Relaxed structures: Pca21 ZrO2(100) on I222 Ag2BaSnS4(001)

2 cells of ZrO2(100) on 1 of Ag2BaSnS4(001), with [01-1] along [100]; the film is strained by −0.4% and −4.6% in the plane and +2.1% along its normal. The learned potential PET-MAD placed the film on the substrate, for up to three pairs of terminations. DFT then relaxed up to 6 Å on each side of the interface, with the rest of the substrate held and the rest of the film rigid, and the same atoms of each slab alone.

The interface (12 Ag, 6 Ba, 56 O, 24 S, 6 Sn and 28 Zr atoms), relaxed in r2SCAN+rVV10:
132
Lattice="6.8451 0 0 0 7.1502 0 0 0 56" pbc="T T F"
Ag 6.836 0.015 6.643
S 4.918 1.414 6.574
S 1.908 5.763 6.573
Sn 3.416 0.009 7.82
Ba 0.001 3.582 8.083
S 2.076 1.412 9.289
S 4.763 5.752 9.277
Ag 6.844 0.006 9.6
Ag 3.42 3.58 10.41
S 5.463 2.164 10.636
S 1.377 4.994 10.638
Ba 3.423 0 11.994
Sn 0 3.575 11.994
S 1.39 2.184 13.373
S 5.455 4.966 13.373
Ag 3.423 3.575 13.517
Ag 0 0 14.515
S 4.813 1.391 14.66
S 2.032 5.759 14.66
Sn 3.423 0 16.038
Ba 0 3.575 16.038
S 2.032 1.391 17.417
S 4.813 5.759 17.417
Ag 0 0 17.562
Ag 3.423 3.575 18.56
S 5.455 2.184 18.704
S 1.39 4.966 18.704
Ba 3.423 0 20.083
Sn 0 3.575 20.083
S 1.39 2.184 21.462
S 5.455 4.966 21.462
Ag 3.423 3.575 21.607
Ag 0 0 22.604
S 4.813 1.391 22.749
S 2.032 5.759 22.749
Sn 3.423 0 24.128
Ba 0 3.575 24.128
S 2.063 1.418 25.502
S 4.828 5.764 25.486
Ag 0.007 0.034 25.723
Ag 3.498 3.558 26.266
S 1.451 4.979 26.684
S 5.482 2.155 26.942
Sn 0.1 3.654 28.169
Ba 3.393 7.072 28.254
Ag 3.682 3.558 29.089
S 1.573 2.253 29.447
S 5.617 5.22 29.355
O 3.815 6.891 31.01
O 4.408 3.134 31.305
O 1.762 4.664 31.383
O 6.679 0.813 31.541
Zr 4.681 1.314 31.985
Zr 3.851 5.026 32.008
Zr 0.862 2.748 32.113
Zr 0.752 6.223 32.39
O 2.309 1.694 32.72
O 5.749 5.46 32.711
O 2.64 6.04 33.441
O 6.165 2.397 33.472
O 0.875 4.291 33.701
O 4.352 0.685 33.84
O 3.985 3.925 33.956
O 0.602 0.038 34.209
Zr 2.543 0.758 34.725
Zr 5.895 4.337 34.668
Zr 5.888 0.961 35.124
Zr 2.416 4.549 35.086
O 1.835 2.471 35.525
O 5.266 6.03 35.585
O 5.75 2.826 36.131
O 2.35 6.385 36.15
O 4.073 1.003 36.374
O 0.651 4.571 36.364
O 0.118 0.696 36.903
O 3.541 4.271 36.903
Zr 0.74 2.735 37.403
Zr 4.163 6.31 37.403
Zr 4.276 2.58 37.75
Zr 0.853 6.155 37.75
O 2.342 1.923 38.29
O 5.765 5.498 38.29
O 6.087 2.498 38.848
O 2.665 6.073 38.848
O 4.378 0.71 39.012
O 0.955 4.285 39.012
O 0.631 0.134 39.572
O 4.054 3.709 39.572
Zr 2.564 0.793 40.11
Zr 5.987 4.368 40.11
Zr 5.875 0.947 40.458
Zr 2.452 4.522 40.458
O 1.831 2.484 40.96
O 5.254 6.059 40.96
O 5.785 2.796 41.527
O 2.363 6.371 41.527
O 4.074 1.01 41.714
O 0.651 4.585 41.714
O 0.118 0.696 42.283
O 3.541 4.271 42.283
Zr 0.74 2.735 42.783
Zr 4.163 6.31 42.783
Zr 4.276 2.58 43.13
Zr 0.853 6.155 43.13
O 2.342 1.923 43.67
O 5.765 5.498 43.67
O 6.08 2.491 44.18
O 2.657 6.066 44.18
O 4.361 0.707 44.458
O 0.938 4.282 44.458
O 0.65 0.201 44.91
O 4.073 3.776 44.91
Zr 2.543 0.78 45.517
Zr 5.966 4.355 45.517
Zr 5.881 0.91 45.831
Zr 2.458 4.485 45.831
O 2.052 2.508 46.441
O 5.474 6.083 46.441
O 5.814 2.729 46.778
O 2.391 6.304 46.778
O 4.124 0.912 47.297
O 0.702 4.488 47.297
O 0.383 0.77 47.583
O 3.805 4.346 47.583
Zr 0.703 2.635 48.277
Zr 4.126 6.21 48.277
Zr 4.21 2.607 48.425
Zr 0.787 6.183 48.425
O 2.404 2.506 49.29
O 5.826 6.081 49.29
O 5.895 2.679 49.438
O 2.473 6.254 49.438

The strained slab of Pca21 ZrO2(100) alone (56 O and 28 Zr atoms), relaxed in r2SCAN+rVV10:
84
Lattice="6.8451 0 0 0 7.1502 0 0 0 32" pbc="T T F"
O 3.943 6.782 6.84
O 4.454 3.176 6.928
O 1.665 4.547 7.117
O 6.739 0.877 7.234
Zr 4.667 1.329 7.642
Zr 3.837 4.971 7.726
Zr 0.825 2.767 7.938
Zr 0.748 6.216 8.113
O 2.346 1.72 8.419
O 5.795 5.374 8.387
O 6.13 2.408 9.23
O 2.605 6.019 9.158
O 4.364 0.675 9.529
O 0.876 4.272 9.488
O 3.985 3.929 9.695
O 0.589 0.058 9.908
Zr 2.559 0.751 10.422
Zr 5.885 4.336 10.414
Zr 2.42 4.546 10.83
Zr 5.875 0.96 10.852
O 1.842 2.456 11.255
O 5.262 6.034 11.313
O 5.747 2.826 11.869
O 2.349 6.39 11.871
O 4.072 1.001 12.096
O 0.651 4.568 12.108
O 0.117 0.695 12.634
O 3.539 4.27 12.634
Zr 0.738 2.734 13.134
Zr 4.161 6.309 13.134
Zr 4.274 2.578 13.482
Zr 0.851 6.154 13.482
O 2.34 1.921 14.021
O 5.763 5.496 14.021
O 6.085 2.497 14.579
O 2.663 6.072 14.579
O 4.376 0.708 14.744
O 0.953 4.283 14.744
O 0.629 0.133 15.303
O 4.052 3.708 15.303
Zr 2.562 0.791 15.841
Zr 5.985 4.367 15.841
Zr 5.873 0.945 16.19
Zr 2.45 4.521 16.19
O 1.829 2.482 16.691
O 5.252 6.057 16.691
O 5.784 2.795 17.258
O 2.361 6.37 17.258
O 4.072 1.009 17.445
O 0.649 4.584 17.445
O 0.117 0.695 18.014
O 3.539 4.27 18.014
Zr 0.738 2.734 18.514
Zr 4.161 6.309 18.514
Zr 4.274 2.578 18.861
Zr 0.851 6.154 18.861
O 2.34 1.921 19.401
O 5.763 5.496 19.401
O 6.078 2.49 19.912
O 2.655 6.065 19.912
O 4.359 0.705 20.19
O 0.936 4.28 20.19
O 0.648 0.199 20.641
O 4.071 3.774 20.641
Zr 2.542 0.779 21.248
Zr 5.964 4.354 21.248
Zr 5.879 0.909 21.562
Zr 2.456 4.484 21.562
O 2.05 2.507 22.172
O 5.472 6.082 22.172
O 5.811 2.727 22.51
O 2.389 6.302 22.51
O 4.122 0.911 23.029
O 0.7 4.486 23.029
O 0.381 0.769 23.314
O 3.803 4.344 23.314
Zr 0.701 2.633 24.008
Zr 4.124 6.208 24.008
Zr 4.208 2.606 24.156
Zr 0.785 6.181 24.156
O 2.401 2.504 25.021
O 5.824 6.08 25.021
O 5.893 2.678 25.169
O 2.471 6.253 25.169
